Relaxed surfaces of MgCo2O4 (Pnma)

Miller indices refer to the conventional cell with roughly a = 8.7 Å, b = 2.8 Å, c = 10.0 Å. A slab's termination, or an adsorbate's site, needn't be the most stable one. Unless it was free, the lattice is the bulk crystal's, which may come from another functional.

A (302) slab (40 Co, 20 Mg and 80 O atoms), relaxed in r2SCAN:
140
Lattice="2.7964 0 0 0 34.3034 0 0 0 26.3158" pbc="T T F"
O 0.699 15.161 7.178
O 2.097 32.093 7.232
O 2.097 9.566 7.297
O 2.097 21.904 7.286
O 0.699 0.229 7.646
O 0.699 26.527 7.611
O 2.097 12.549 7.699
O 2.097 6.07 7.935
Mg 0.699 10.933 7.855
Co 2.097 16.057 7.947
Co 2.097 7.984 8.007
Co 0.699 31.138 7.965
Co 2.097 25.299 8.172
Mg 2.097 27.861 8.185
Co 0.699 4.925 8.276
Co 0.699 13.622 8.397
Co 0.699 22.208 8.369
O 0.699 24.112 8.43
Co 2.097 33.586 8.413
O 2.097 3.505 8.606
O 2.097 29.969 8.6
Mg 0.699 1.934 8.684
O 0.699 17.367 8.692
Mg 2.097 18.847 8.668
O 0.699 20.344 9.045
O 2.097 14.734 9.21
O 0.699 7.979 9.252
O 0.699 32.397 9.289
O 2.097 0.703 9.743
O 2.097 10.496 9.661
O 0.699 28.076 9.672
O 2.097 22.425 9.771
O 0.699 5.16 10.107
O 0.699 12.785 10.051
O 2.097 25.583 10.083
Mg 2.097 6.77 10.443
Co 2.097 20.673 10.394
Co 2.097 29.148 10.412
Co 2.097 3.891 10.549
Co 0.699 9.5 10.489
Mg 0.699 23.829 10.516
O 2.097 18.778 10.679
O 0.699 2.709 10.802
Co 0.699 17.559 10.84
Mg 2.097 31.903 10.762
Co 2.097 11.921 10.883
Mg 0.699 14.685 10.896
Co 0.699 26.65 10.907
Co 0.699 0.841 11.026
O 0.699 30.23 11.187
O 2.097 16.29 11.271
O 2.097 8.654 11.396
O 0.699 33.367 11.606
O 0.699 10.872 11.741
O 0.699 20.854 11.691
O 2.097 27.684 11.719
O 0.699 6.656 12.122
O 2.097 13.481 12.108
O 2.097 23.416 12.103
O 2.097 1.064 12.304
O 2.097 4.156 12.504
O 0.699 25.683 12.52
O 0.699 17.907 12.669
Mg 2.097 19.549 12.872
Co 0.699 22.357 12.946
O 2.097 31.675 12.885
Co 2.097 33.548 12.898
Co 2.097 7.65 12.98
Mg 0.699 2.528 13.091
Co 2.097 16.659 13.145
Mg 2.097 10.33 13.225
Co 0.699 30.503 13.171
Co 0.699 5.208 13.336
Co 0.699 13.613 13.417
O 0.699 15.486 13.431
Co 2.097 24.804 13.369
Mg 0.699 27.613 13.444
O 2.097 29.254 13.647
O 0.699 8.702 13.811
O 2.097 21.478 13.796
O 0.699 11.794 14.012
O 2.097 6.202 14.194
O 0.699 23.745 14.213
O 0.699 33.681 14.207
O 2.097 1.986 14.575
O 0.699 19.478 14.597
O 2.097 26.308 14.624
O 2.097 13.794 14.71
O 0.699 4.204 14.92
O 0.699 30.871 15.044
O 2.097 16.931 15.128
Co 2.097 12.017 15.29
Co 0.699 0.937 15.433
Co 2.097 20.512 15.409
Mg 2.097 32.476 15.42
O 2.097 10.149 15.514
Co 2.097 29.603 15.475
Mg 0.699 15.258 15.553
O 0.699 28.383 15.637
Co 2.097 3.358 15.827
Co 0.699 8.967 15.767
Mg 2.097 23.332 15.8
Mg 0.699 6.087 15.873
Co 0.699 18.013 15.904
Co 0.699 26.488 15.921
O 2.097 7.698 16.209
O 0.699 21.579 16.232
O 2.097 0.073 16.265
O 0.699 24.736 16.545
O 0.699 12.155 16.572
O 2.097 19.086 16.644
O 0.699 2.362 16.655
O 2.097 14.764 17.027
O 2.097 4.879 17.064
O 0.699 32.427 17.106
O 2.097 26.817 17.271
Mg 2.097 10.924 17.632
Mg 0.699 28.314 17.648
O 2.097 29.795 17.624
O 0.699 9.353 17.71
O 0.699 17.192 17.716
Co 0.699 13.575 17.902
O 2.097 23.049 17.885
Co 2.097 24.953 17.947
Co 2.097 33.539 17.919
Co 2.097 7.933 18.04
Mg 0.699 19.301 18.13
Co 0.699 21.862 18.144
Co 0.699 4.874 18.309
O 0.699 6.788 18.381
Co 2.097 16.023 18.351
Co 0.699 31.104 18.369
Mg 2.097 1.925 18.461
O 0.699 0.308 18.617
O 2.097 12.629 18.67
O 2.097 20.634 18.705
O 0.699 3.291 19.019
O 0.699 25.257 19.03
O 0.699 15.068 19.083
O 2.097 32 19.138

A (302) slab (40 Co, 20 Mg and 80 O atoms), relaxed in r2SCAN:
140
Lattice="2.7964 0 0 0 34.3034 0 0 0 27.0619" pbc="T T F"
O 0.699 23.725 7.473
O 0.699 3.822 7.625
O 2.097 18.111 7.637
O 2.097 6.3 7.706
O 0.699 8.835 7.964
O 2.097 21.093 8.023
O 0.699 0.92 8.13
Mg 0.699 19.483 8.194
Co 2.097 24.622 8.235
Mg 2.097 2.584 8.264
O 2.097 14.628 8.307
Co 2.097 16.54 8.367
Co 0.699 5.373 8.521
Co 2.097 7.887 8.734
Co 0.699 13.488 8.657
Co 0.699 22.177 8.71
Co 2.097 34.094 8.678
O 0.699 25.999 8.935
O 0.699 32.848 8.911
O 2.097 12.077 8.991
Mg 2.097 27.443 8.97
Co 0.699 31.006 8.957
Mg 0.699 10.507 9.058
O 0.699 29.017 9.265
O 2.097 23.285 9.489
O 0.699 6.924 9.644
O 0.699 16.541 9.612
O 2.097 4.79 9.663
O 2.097 19.051 9.995
O 2.097 9.292 10.112
O 2.097 31.067 10.1
O 0.699 2.537 10.186
O 0.699 21.357 10.372
O 2.097 0.016 10.546
O 0.699 13.729 10.486
Co 2.097 29.305 10.678
Mg 2.097 15.339 10.816
Co 0.699 18.066 10.838
Co 2.097 12.46 10.933
O 2.097 27.427 10.949
Co 2.097 3.534 11.012
Mg 0.699 32.728 11.026
Mg 2.097 6.247 11.103
Co 0.699 26.185 11.065
O 0.699 11.278 11.189
Co 2.097 20.487 11.206
Mg 0.699 23.274 11.242
Co 0.699 1.083 11.363
Co 0.699 9.406 11.412
O 2.097 24.934 11.42
O 0.699 4.612 11.843
O 2.097 17.227 11.752
O 0.699 29.473 11.976
O 0.699 7.617 12.061
O 0.699 19.449 12.082
O 2.097 2.028 12.236
O 2.097 22.004 12.419
O 0.699 15.237 12.494
O 2.097 32.043 12.456
O 2.097 9.649 12.685
O 2.097 12.736 12.89
O 0.699 26.478 12.895
O 0.699 34.269 12.931
Mg 2.097 28.091 13.155
Co 2.097 7.856 13.344
Co 2.097 16.239 13.346
Co 2.097 25.2 13.314
Co 0.699 30.942 13.271
O 0.699 23.999 13.385
Mg 0.699 11.105 13.481
Mg 2.097 18.928 13.581
Co 0.699 4.833 13.748
O 2.097 6.034 13.677
Co 0.699 13.794 13.716
Co 0.699 22.177 13.718
Co 2.097 33.395 13.791
Mg 0.699 1.942 13.907
O 2.097 30.067 14.13
O 2.097 3.555 14.167
O 0.699 17.297 14.172
O 0.699 20.384 14.377
O 0.699 8.029 14.643
O 2.097 14.796 14.568
O 0.699 32.294 14.606
O 0.699 28.005 14.826
O 2.097 10.584 14.98
O 2.097 22.416 15.001
O 2.097 0.56 15.085
O 2.097 25.421 15.219
O 0.699 12.806 15.31
O 0.699 5.099 15.642
Co 2.097 20.627 15.65
Co 2.097 28.95 15.699
Mg 2.097 6.759 15.82
Co 0.699 9.546 15.855
O 2.097 18.755 15.873
Co 2.097 3.848 15.997
Mg 0.699 23.786 15.959
Mg 2.097 31.608 16.035
O 0.699 2.606 16.113
Co 0.699 17.573 16.129
Co 0.699 26.5 16.05
Co 2.097 11.967 16.224
Mg 0.699 14.694 16.246
Co 0.699 0.728 16.384
O 0.699 30.017 16.516
O 2.097 16.304 16.576
O 2.097 8.676 16.69
O 0.699 20.741 16.95
O 2.097 27.496 16.876
O 0.699 33.27 16.962
O 0.699 10.982 17.067
O 2.097 13.493 17.45
O 2.097 23.109 17.418
O 0.699 25.244 17.399
O 0.699 6.748 17.573
O 2.097 1.016 17.797
Mg 2.097 19.526 18.003
Mg 0.699 2.59 18.092
O 2.097 4.034 18.127
O 0.699 17.956 18.071
Co 2.097 33.33 18.105
O 2.097 31.488 18.151
Co 0.699 22.147 18.328
Co 2.097 7.856 18.351
Co 2.097 16.545 18.405
Co 0.699 30.242 18.384
Co 2.097 24.66 18.541
Co 0.699 13.493 18.695
Co 0.699 5.411 18.827
O 0.699 15.405 18.754
Mg 0.699 27.449 18.798
Mg 2.097 10.55 18.868
O 2.097 29.113 18.932
O 0.699 8.94 19.039
O 2.097 21.198 19.098
O 0.699 11.922 19.425
O 0.699 23.733 19.356
O 2.097 26.211 19.437
O 2.097 6.308 19.589

A (001) slab (16 Co, 8 Mg and 32 O atoms), relaxed in r2SCAN:
56
Lattice="2.7964 0 0 0 8.5582 0 0 0 33.4427" pbc="T T F"
O 0.699 4.269 7.263
O 2.097 6.739 7.703
Mg 0.699 2.309 7.994
Co 0.699 7.861 8.041
O 2.097 0.78 8.229
Co 2.097 4.931 8.308
O 2.097 3.229 9.126
O 0.699 5.308 9.713
O 0.699 7.881 9.871
Co 2.097 0.493 10.341
Co 0.699 3.542 10.37
Mg 2.097 6.304 10.859
O 0.699 1.69 10.972
O 2.097 3.887 11.523
O 2.097 8.124 11.992
Mg 2.097 2.102 12.625
O 0.699 5.992 12.566
Co 2.097 4.786 13.142
Co 0.699 7.825 13.2
O 0.699 3.57 13.604
O 0.699 1.061 13.807
O 2.097 7.619 14.529
O 2.097 5.146 15.015
Co 2.097 0.833 15.155
Co 0.699 3.904 15.451
Mg 0.699 6.579 15.846
O 2.097 2.66 15.944
O 0.699 0.441 16.302
O 0.699 4.72 17.141
O 2.097 6.939 17.499
Mg 0.699 2.3 17.597
Co 0.699 8.183 17.992
Co 2.097 5.112 18.287
O 2.097 0.867 18.428
O 2.097 3.34 18.914
O 0.699 5.34 19.635
O 0.699 7.849 19.838
Co 0.699 3.546 20.243
Co 2.097 0.507 20.301
Mg 2.097 6.382 20.818
O 0.699 1.713 20.876
O 2.097 3.845 21.451
O 2.097 8.166 21.92
O 0.699 5.969 22.471
Mg 2.097 2.025 22.584
Co 2.097 4.772 23.102
Co 0.699 7.821 23.073
O 0.699 3.602 23.572
O 0.699 1.029 23.73
O 2.097 7.508 24.317
Co 2.097 0.652 25.135
O 2.097 5.059 25.214
Co 0.699 3.582 25.401
Mg 0.699 6.588 25.448
O 2.097 2.46 25.739
O 0.699 8.548 26.18

A (100) slab (16 Co, 8 Mg and 32 O atoms), relaxed in r2SCAN:
56
Lattice="2.7964 0 0 0 9.9093 0 0 0 31.253" pbc="T T F"
O 2.097 3.166 7.633
Mg 0.699 1.749 7.655
O 2.097 0.345 8.116
O 0.699 5.618 8.392
Co 0.699 8.905 8.51
O 2.097 7.784 8.702
Co 0.699 3.837 8.812
Co 2.097 6.13 9.518
O 0.699 2.112 9.708
Co 2.097 0.941 10.049
O 2.097 4.299 10.014
O 0.699 9.536 10.231
O 0.699 6.693 10.857
Mg 2.097 8.192 11.29
Mg 0.699 3.401 11.427
O 2.097 1.673 11.832
O 2.097 4.588 12.491
Co 0.699 5.924 12.7
O 0.699 9.205 12.7
Co 0.699 1.158 13.052
O 2.097 7.075 13.092
O 0.699 2.825 13.925
Co 2.097 8.756 13.927
O 2.097 0.708 14.274
Co 2.097 3.994 14.274
O 0.699 5.321 14.49
O 0.699 8.232 15.151
Mg 2.097 6.575 15.521
Mg 0.699 1.62 15.732
O 2.097 3.277 16.102
O 2.097 0.366 16.763
O 0.699 5.663 16.979
Co 0.699 8.949 16.979
Co 0.699 3.801 17.326
O 2.097 7.779 17.328
O 0.699 2.121 18.161
Co 2.097 6.113 18.201
Co 2.097 0.969 18.553
O 2.097 4.25 18.553
O 0.699 9.543 18.762
O 0.699 6.628 19.421
Mg 2.097 8.355 19.826
Mg 0.699 3.237 19.963
O 2.097 1.739 20.397
O 2.097 4.581 21.022
Co 0.699 5.896 21.204
O 0.699 9.254 21.239
O 2.097 7.066 21.545
Co 0.699 1.175 21.735
Co 2.097 8.792 22.441
O 0.699 2.83 22.551
Co 2.097 3.95 22.743
O 2.097 0.663 22.861
O 0.699 5.3 23.137
Mg 2.097 6.703 23.598
O 0.699 8.121 23.62

A (101) slab (16 Co, 8 Mg and 32 O atoms), relaxed in r2SCAN:
56
Lattice="2.7964 0 0 0 13.0934 0 0 0 27.209" pbc="T T F"
O 2.097 2.184 6.85
Co 0.699 3.263 6.773
O 0.699 12.183 7.68
Mg 2.097 0.524 7.949
O 0.699 4.54 7.897
O 2.097 7.558 8.127
Co 2.097 11.097 8.41
Mg 2.097 5.626 8.71
O 0.699 9.977 8.833
Co 0.699 8.128 9.17
O 0.699 1.125 9.33
O 0.699 6.447 10.075
Co 2.097 2.251 10.156
O 2.097 11.706 10.202
O 2.097 8.578 10.461
O 0.699 3.282 10.694
Co 0.699 12.917 10.801
Mg 0.699 10.079 10.976
Co 2.097 6.893 11.343
O 2.097 0.919 11.418
O 2.097 5.202 12.106
Co 0.699 4.019 12.393
O 0.699 7.345 12.616
O 2.097 9.948 12.598
O 0.699 12.264 12.59
O 2.097 2.838 13.031
Mg 0.699 1.248 13.264
Co 0.699 9.044 13.614
Co 2.097 11.549 13.595
Mg 2.097 6.251 13.945
O 0.699 4.662 14.178
O 2.097 0.154 14.593
O 2.097 8.329 14.619
O 0.699 10.645 14.611
Co 2.097 3.481 14.816
O 0.699 2.298 15.103
O 0.699 6.581 15.791
Co 0.699 0.606 15.866
Mg 2.097 10.514 16.233
Co 2.097 7.676 16.408
O 2.097 4.218 16.515
O 0.699 12.015 16.748
O 0.699 8.887 17.007
O 2.097 1.053 17.134
Co 0.699 5.248 17.053
O 2.097 6.374 17.879
Co 2.097 12.465 18.039
O 2.097 10.616 18.376
Mg 0.699 1.874 18.499
Co 0.699 9.496 18.799
O 0.699 13.035 19.082
O 2.097 2.959 19.312
Mg 0.699 6.976 19.26
O 2.097 8.41 19.529
Co 2.097 4.236 20.436
O 0.699 5.315 20.359

A (201) slab (48 Co, 24 Mg and 96 O atoms), relaxed in r2SCAN:
168
Lattice="5.5927 0 0 0 21.5875 0 0 0 26.2274" pbc="T T F"
O 3.765 2.819 7.147
O 0.507 2.838 7.338
Co 4.902 4.177 7.411
Co 4.925 1.579 7.684
Mg 2.2 1.905 7.799
O 3.583 5.395 7.948
O 0.732 17.324 7.923
O 3.532 17.321 7.918
O 0.572 5.418 7.968
Mg 2.083 6.563 8.05
Mg 4.869 6.834 8.121
O 0.708 14.442 8.058
O 3.503 14.441 8.058
O 2.137 19.736 8.23
O 4.944 19.731 8.238
O 0.703 12.008 8.287
O 3.5 12.009 8.288
Co 0.688 10.22 8.442
Co 3.494 10.223 8.443
Co 2.104 13.237 8.42
Co 4.9 13.238 8.42
Mg 2.129 16.014 8.416
Mg 4.925 16.012 8.421
O 3.611 0.581 8.511
O 0.69 8.264 8.608
O 3.477 8.267 8.605
O 0.749 0.751 8.681
Co 0.742 18.746 8.973
Co 3.535 18.744 8.968
Co 2.147 21.182 9.47
Co 4.928 21.16 9.481
O 2.089 10.195 9.597
O 4.888 10.206 9.604
Co 0.666 5.214 10.004
Co 3.48 5.17 9.983
O 2.09 6.454 10.045
Co 2.087 8.337 9.988
Co 4.878 8.359 10.024
O 2.02 3.882 10.124
O 4.858 6.477 10.128
O 2.134 18.083 10.069
O 4.931 18.093 10.077
Mg 0.567 2.286 10.179
O 4.904 3.914 10.189
O 0.761 20.191 10.223
O 3.533 20.181 10.213
O 2.108 13.192 10.314
O 4.905 13.192 10.314
O 0.718 15.769 10.277
O 3.52 15.77 10.276
Mg 0.704 11.612 10.712
Mg 3.499 11.613 10.714
O 2.075 0.839 10.926
O 4.921 0.815 10.938
Co 2.12 16.652 11.228
Co 4.917 16.658 11.229
O 0.695 8.33 11.309
O 3.477 8.335 11.312
Co 0.712 14.192 11.281
Co 3.51 14.192 11.28
O 3.459 5.226 11.847
Mg 2.106 19.304 11.757
Mg 4.896 19.293 11.787
O 0.692 5.247 11.86
O 2.096 10.768 12.037
O 4.892 10.766 12.037
Co 2.085 3.922 12.1
Co 4.862 3.94 12.122
Co 0.695 0.821 12.231
Co 3.495 0.895 12.163
O 0.676 2.72 12.195
O 2.113 15.021 12.247
O 0.73 17.584 12.187
O 3.51 17.583 12.175
O 3.483 2.747 12.318
Mg 2.079 6.786 12.275
Mg 4.876 6.78 12.283
O 4.907 15.025 12.254
Co 0.696 9.611 12.741
Co 3.49 9.613 12.742
O 0.705 12.912 12.699
O 3.502 12.914 12.702
O 0.695 20.594 12.708
O 3.496 20.622 12.687
O 2.101 0.994 13.519
O 4.893 0.965 13.54
O 2.091 8.676 13.529
O 4.887 8.674 13.525
Co 2.1 11.976 13.486
Co 4.9 11.975 13.486
Mg 3.514 14.807 13.945
O 4.906 18.84 13.909
O 2.067 4.004 14.041
O 0.684 6.566 13.98
O 3.482 6.562 13.974
Mg 0.717 14.802 13.952
O 2.121 18.868 14.033
Co 2.101 20.767 13.996
O 4.879 4.005 14.053
Co 3.527 17.648 14.105
Co 0.711 17.666 14.127
Co 4.894 20.692 14.065
O 0.7 10.82 14.19
O 3.497 10.822 14.19
Mg 3.493 2.295 14.441
O 2.104 16.34 14.367
O 4.93 16.362 14.38
Mg 0.69 2.284 14.471
Co 2.084 7.395 14.947
Co 4.879 7.395 14.947
O 2.101 13.258 14.918
O 4.912 13.252 14.916
Co 0.676 4.936 14.999
Co 3.472 4.93 14.998
O 0.721 20.749 15.301
O 3.468 20.772 15.29
Mg 2.093 9.976 15.516
Mg 4.89 9.975 15.513
O 2.078 5.818 15.95
O 0.688 8.395 15.914
O 3.484 8.395 15.913
O 2.035 1.396 16.004
O 4.857 1.407 16.014
O 4.869 5.818 15.951
O 3.485 17.673 16.038
Mg 2.229 19.301 16.048
O 3.531 15.111 16.099
O 0.777 17.705 16.103
O 0.663 3.505 16.158
O 3.458 3.495 16.151
Co 3.511 13.228 16.204
Co 0.709 13.25 16.239
O 0.706 15.133 16.182
Co 2.13 16.374 16.223
Co 4.909 16.418 16.244
O 0.708 11.393 16.63
O 3.501 11.381 16.624
Co 3.461 0.428 16.747
Co 0.65 0.405 16.757
Co 2.054 2.841 17.254
Co 4.854 2.844 17.259
O 2.047 20.837 17.546
O 2.106 13.324 17.62
O 4.912 13.32 17.623
O 4.778 21.007 17.716
Mg 0.667 5.573 17.811
Mg 3.464 5.575 17.806
Co 3.489 8.35 17.807
Co 0.693 8.35 17.808
Co 2.109 11.367 17.786
Co 4.896 11.364 17.784
O 2.094 9.58 17.941
O 4.889 9.578 17.939
O 0.659 1.851 17.997
O 3.445 1.856 17.99
Mg 3.52 14.754 18.107
O 2.088 7.146 18.17
O 4.886 7.146 18.169
Mg 0.713 15.025 18.177
O 2.064 4.263 18.305
O 4.857 4.266 18.309
O 2.224 16.17 18.259
O 4.806 16.193 18.28
Mg 0.597 19.682 18.428
Co 3.464 20.008 18.543
Co 3.487 17.411 18.816
O 2.289 18.75 18.89
O 4.624 18.768 19.08
